Relaxed crystal structures

LiBO2 (Cmc21), relaxed in HSE06:
{"group": "Cmc2_1", "cell": {"a": 3.341, "b": 10.608, "c": 4.352}, "sites": [["B", "4a", 0, 0.0637, 0], ["O", "4a", 0, 0.0441, 0.3193], ["O", "4a", 0, 0.1817, 0.9025], ["Li", "4a", 0, 0.2206, 0.4688]]}

LiBO2 (P21), relaxed in HSE06:
{"group": "P2_1", "cell": {"a": 3.339, "b": 4.353, "c": 5.537, "beta": 106.7}, "sites": [["B", "2a", 0.0654, 0, 0.1276], ["O", "2a", 0.0463, 0.3191, 0.088], ["O", "2a", 0.1857, 0.9024, 0.3635], ["Li", "2a", 0.2222, 0.4694, 0.4408]]}

LiZnBO3 (Cc), relaxed in HSE06:
{"group": "Cc", "cell": {"a": 8.529, "b": 5.095, "c": 6.334, "beta": 115.45}, "sites": [["Zn", "4a", 0.203, 0.4395, 0.825], ["Li", "4a", 0.8117, 0.4501, 0.6615], ["B", "4a", 0.0121, 0.0709, 0.2506], ["O", "4a", 0.0086, 0.3369, 0.2579], ["O", "4a", 0.1645, 0.9376, 0.3088], ["O", "4a", 0.855, 0.9346, 0.1814]]}

LiBO2 (R-3m), relaxed in HSE06:
{"group": "R-3m", "cell": {"a": 3.175, "c": 14.39}, "sites": [["Li", "3a", 0, 0, 0], ["B", "3b", 0, 0, 0.5], ["O", "6c", 0, 0, 0.4129]]}

LiB3O5 (Amm2), relaxed in HSE06:
{"group": "Amm2", "cell": {"a": 3.237, "b": 12.436, "c": 4.604}, "sites": [["Li", "2a", 0, 0, 0], ["B", "2b", 0.5, 0, 0.4809], ["B", "4e", 0.5, 0.1985, 0.58], ["O", "2b", 0.5, 0, 0.2018], ["O", "4e", 0.5, 0.0926, 0.6602], ["O", "4e", 0.5, 0.2241, 0.2903]]}
